Relaxed structures: P63/mmc TaS2(0001) on Pnma SrCaGe(100)

14 cells of TaS2(0001) on 3 of SrCaGe(100), with [5-4-10] along [001]; the film is strained by +3.7% and −3.0% in the plane and −0.4% along its normal. The learned potential PET-MAD placed the film on the substrate, for up to three pairs of terminations. DFT then relaxed up to 6 Å on each side of the interface, with the rest of the substrate held and the rest of the film rigid, and the same atoms of each slab alone.

The interface (36 Ca, 36 Ge, 56 S, 36 Sr and 28 Ta atoms), relaxed in r2SCAN+rVV10:
192
Lattice="0 9.1155 0 -14.768 0 0 0 0 48" pbc="T T F"
Sr -13.537 7.435 6.586
Sr -8.614 7.435 6.586
Sr -3.692 7.435 6.586
Ca -13.541 3.66 7.229
Ca -8.618 3.66 7.229
Ca -3.696 3.66 7.229
Ge -11.077 5.596 7.811
Ge -6.154 5.596 7.811
Ge -1.232 5.596 7.811
Ge -13.537 0.964 8.427
Ge -8.615 0.964 8.427
Ge -3.692 0.964 8.427
Ca -11.073 8.568 8.992
Ca -6.151 8.568 8.992
Ca -1.228 8.568 8.992
Sr -11.074 2.925 9.947
Sr -6.151 2.925 9.947
Sr -1.229 2.925 9.947
Sr -13.536 6.218 10.329
Sr -8.614 6.218 10.329
Sr -3.691 6.218 10.329
Ca -13.538 0.674 11.409
Ca -8.615 0.674 11.409
Ca -3.692 0.674 11.409
Ge -11.076 8.149 12.035
Ge -6.153 8.149 12.035
Ge -1.231 8.149 12.035
Ge -13.537 3.591 12.307
Ge -8.615 3.591 12.307
Ge -3.692 3.591 12.307
Ca -11.076 5.234 12.998
Ca -6.153 5.234 12.998
Ca -1.231 5.234 12.998
Sr -11.076 1.632 14.019
Sr -6.153 1.632 14.019
Sr -1.231 1.632 14.019
Sr -13.537 7.484 14.367
Sr -8.615 7.484 14.367
Sr -3.692 7.484 14.367
Ca -13.537 3.881 15.388
Ca -8.615 3.881 15.388
Ca -3.692 3.881 15.388
Ge -11.076 5.525 16.079
Ge -6.153 5.525 16.079
Ge -1.231 5.525 16.079
Ge -13.537 0.967 16.352
Ge -8.615 0.967 16.352
Ge -3.692 0.967 16.352
Ca -11.076 8.439 17.043
Ca -6.153 8.439 17.043
Ca -1.231 8.439 17.043
Sr -11.076 2.926 18.063
Sr -6.153 2.926 18.063
Sr -1.231 2.926 18.063
Sr -13.537 6.189 18.412
Sr -8.615 6.189 18.412
Sr -3.692 6.189 18.412
Ca -13.537 0.677 19.432
Ca -8.615 0.677 19.432
Ca -3.692 0.677 19.432
Ge -11.076 8.149 20.124
Ge -6.153 8.149 20.124
Ge -1.231 8.149 20.124
Ge -13.537 3.591 20.396
Ge -8.615 3.591 20.396
Ge -3.692 3.591 20.396
Ca -11.076 5.234 21.087
Ca -6.153 5.234 21.087
Ca -1.231 5.234 21.087
Sr -11.076 1.632 22.108
Sr -6.153 1.632 22.108
Sr -1.231 1.632 22.108
Sr -13.537 7.484 22.456
Sr -8.615 7.484 22.456
Sr -3.692 7.484 22.456
Ca -13.537 3.881 23.477
Ca -8.615 3.881 23.477
Ca -3.692 3.881 23.477
Ge -11.076 5.525 24.168
Ge -6.153 5.525 24.168
Ge -1.231 5.525 24.168
Ge -13.537 0.967 24.441
Ge -8.615 0.967 24.441
Ge -3.692 0.967 24.441
Ca -1.223 8.456 25.03
Ca -6.15 8.44 25.066
Ca -11.105 8.458 25.146
Sr -6.161 2.808 26.145
Sr -1.163 2.788 26.131
Sr -11.037 3.033 26.237
Sr -8.615 6.14 26.469
Sr -13.518 6.158 26.511
Sr -3.667 6.375 26.618
Ge -3.705 0.663 27.163
Ca -8.661 0.555 27.587
Ca -13.585 0.7 27.609
Ge -5.839 8.431 28.027
Ge -1.548 8.611 27.954
Ge -11.216 8.03 28.158
Ge -8.421 3.606 28.3
Ge -13.428 3.674 28.325
Ca -10.318 5.45 29.888
Sr -6.242 1.959 30.026
Sr -1.298 3.449 30.042
Ca -6.724 5.951 30.006
Sr -11.143 1.75 30.062
Ca -3.59 8.404 30.149
Ca -13.653 6.707 30.232
S -8.59 6.493 32.048
S -7.568 0.591 32.094
S -4.264 1.248 32.072
S -9.662 3.238 32.119
S -6.433 3.931 32.064
S -3.231 4.506 32.102
S -5.333 7.13 32.068
S -0.11 5.145 32.202
S -11.784 5.833 32.184
S -2.117 7.731 32.23
S -10.697 9.061 32.231
S -1.126 1.827 32.266
S -12.816 2.558 32.264
S -13.819 8.469 32.27
Ta -7.841 2.574 33.643
Ta -6.785 5.828 33.647
Ta -5.743 9.067 33.641
Ta -4.66 3.208 33.654
Ta -9.943 5.158 33.697
Ta -3.599 6.43 33.711
Ta -8.89 8.405 33.714
Ta -2.57 0.56 33.773
Ta -11.001 1.904 33.786
Ta -1.511 3.814 33.766
Ta -13.116 4.482 33.807
Ta -0.417 7.074 33.827
Ta -12.047 7.747 33.815
Ta -14.158 1.245 33.867
S -7.489 0.648 35.187
S -4.386 1.278 35.194
S -9.562 3.251 35.234
S -6.442 3.895 35.163
S -3.317 4.506 35.232
S -8.533 6.47 35.204
S -5.401 7.143 35.178
S -1.212 1.901 35.335
S -0.134 5.134 35.324
S -11.682 5.801 35.29
S -2.245 7.746 35.295
S -10.623 9.085 35.305
S -12.744 2.578 35.358
S -13.813 8.414 35.362
S -0.879 0.061 38.218
S -12.483 0.712 38.218
S -9.318 1.364 38.218
S -6.154 2.015 38.218
S -2.989 2.666 38.218
S -14.593 3.317 38.218
S -11.428 3.968 38.218
S -8.264 4.619 38.218
S -5.099 5.27 38.218
S -1.934 5.921 38.218
S -13.538 6.572 38.218
S -10.373 7.223 38.218
S -7.209 7.875 38.218
S -4.044 8.526 38.218
Ta -5.817 0.078 39.759
Ta -2.653 0.729 39.759
Ta -14.256 1.381 39.759
Ta -11.092 2.032 39.759
Ta -7.927 2.683 39.759
Ta -4.762 3.334 39.759
Ta -1.598 3.985 39.759
Ta -13.201 4.636 39.759
Ta -10.037 5.287 39.759
Ta -6.872 5.938 39.759
Ta -3.708 6.589 39.759
Ta -0.543 7.24 39.759
Ta -12.146 7.892 39.759
Ta -8.982 8.543 39.759
S -0.883 0.056 41.312
S -12.486 0.707 41.312
S -9.321 1.358 41.312
S -6.157 2.009 41.312
S -2.992 2.66 41.312
S -14.596 3.312 41.312
S -11.431 3.963 41.312
S -8.267 4.614 41.312
S -5.102 5.265 41.312
S -1.937 5.916 41.312
S -13.541 6.567 41.312
S -10.376 7.218 41.312
S -7.212 7.869 41.312
S -4.047 8.52 41.312

The strained slab of P63/mmc TaS2(0001) alone (56 S and 28 Ta atoms), relaxed in r2SCAN+rVV10:
84
Lattice="0 9.1155 0 -14.768 0 0 0 0 22.4" pbc="T T F"
S -7.439 0.585 6.618
S -4.275 1.235 6.618
S -1.109 1.887 6.618
S -12.714 2.538 6.617
S -9.549 3.188 6.618
S -6.384 3.84 6.619
S -3.22 4.491 6.617
S -0.054 5.142 6.618
S -11.659 5.794 6.618
S -8.494 6.444 6.618
S -5.329 7.095 6.618
S -2.165 7.747 6.617
S -13.768 8.397 6.618
S -10.603 9.049 6.618
Ta -2.504 0.559 8.172
Ta -14.107 1.207 8.172
Ta -10.945 1.86 8.172
Ta -7.779 2.512 8.172
Ta -4.613 3.161 8.172
Ta -1.452 3.814 8.172
Ta -13.052 4.465 8.172
Ta -9.889 5.115 8.172
Ta -6.726 5.768 8.172
Ta -3.558 6.417 8.172
Ta -0.397 7.068 8.172
Ta -11.999 7.721 8.172
Ta -8.833 8.37 8.172
Ta -5.671 9.021 8.172
S -7.44 0.583 9.717
S -4.276 1.232 9.717
S -1.11 1.885 9.717
S -12.715 2.536 9.718
S -9.55 3.186 9.717
S -6.384 3.838 9.717
S -3.221 4.489 9.718
S -0.055 5.139 9.717
S -11.659 5.791 9.717
S -8.495 6.442 9.718
S -5.329 7.093 9.717
S -2.166 7.745 9.717
S -13.77 8.395 9.717
S -10.604 9.046 9.717
S -0.85 0.018 12.678
S -12.453 0.669 12.678
S -9.289 1.32 12.678
S -6.124 1.971 12.678
S -2.959 2.622 12.678
S -14.563 3.273 12.678
S -11.398 3.925 12.678
S -8.234 4.576 12.678
S -5.069 5.227 12.678
S -1.905 5.878 12.678
S -13.508 6.529 12.678
S -10.343 7.18 12.678
S -7.179 7.831 12.678
S -4.014 8.482 12.678
Ta -5.788 0.035 14.219
Ta -2.623 0.686 14.219
Ta -14.227 1.337 14.219
Ta -11.062 1.988 14.219
Ta -7.897 2.639 14.219
Ta -4.733 3.291 14.219
Ta -1.568 3.942 14.219
Ta -13.172 4.593 14.219
Ta -10.007 5.244 14.219
Ta -6.843 5.895 14.219
Ta -3.678 6.546 14.219
Ta -0.513 7.197 14.219
Ta -12.117 7.848 14.219
Ta -8.952 8.499 14.219
S -0.853 0.013 15.772
S -12.456 0.664 15.772
S -9.292 1.315 15.772
S -6.127 1.966 15.772
S -2.963 2.617 15.772
S -14.566 3.268 15.772
S -11.401 3.919 15.772
S -8.237 4.57 15.772
S -5.072 5.222 15.772
S -1.908 5.873 15.772
S -13.511 6.524 15.772
S -10.347 7.175 15.772
S -7.182 7.826 15.772
S -4.017 8.477 15.772
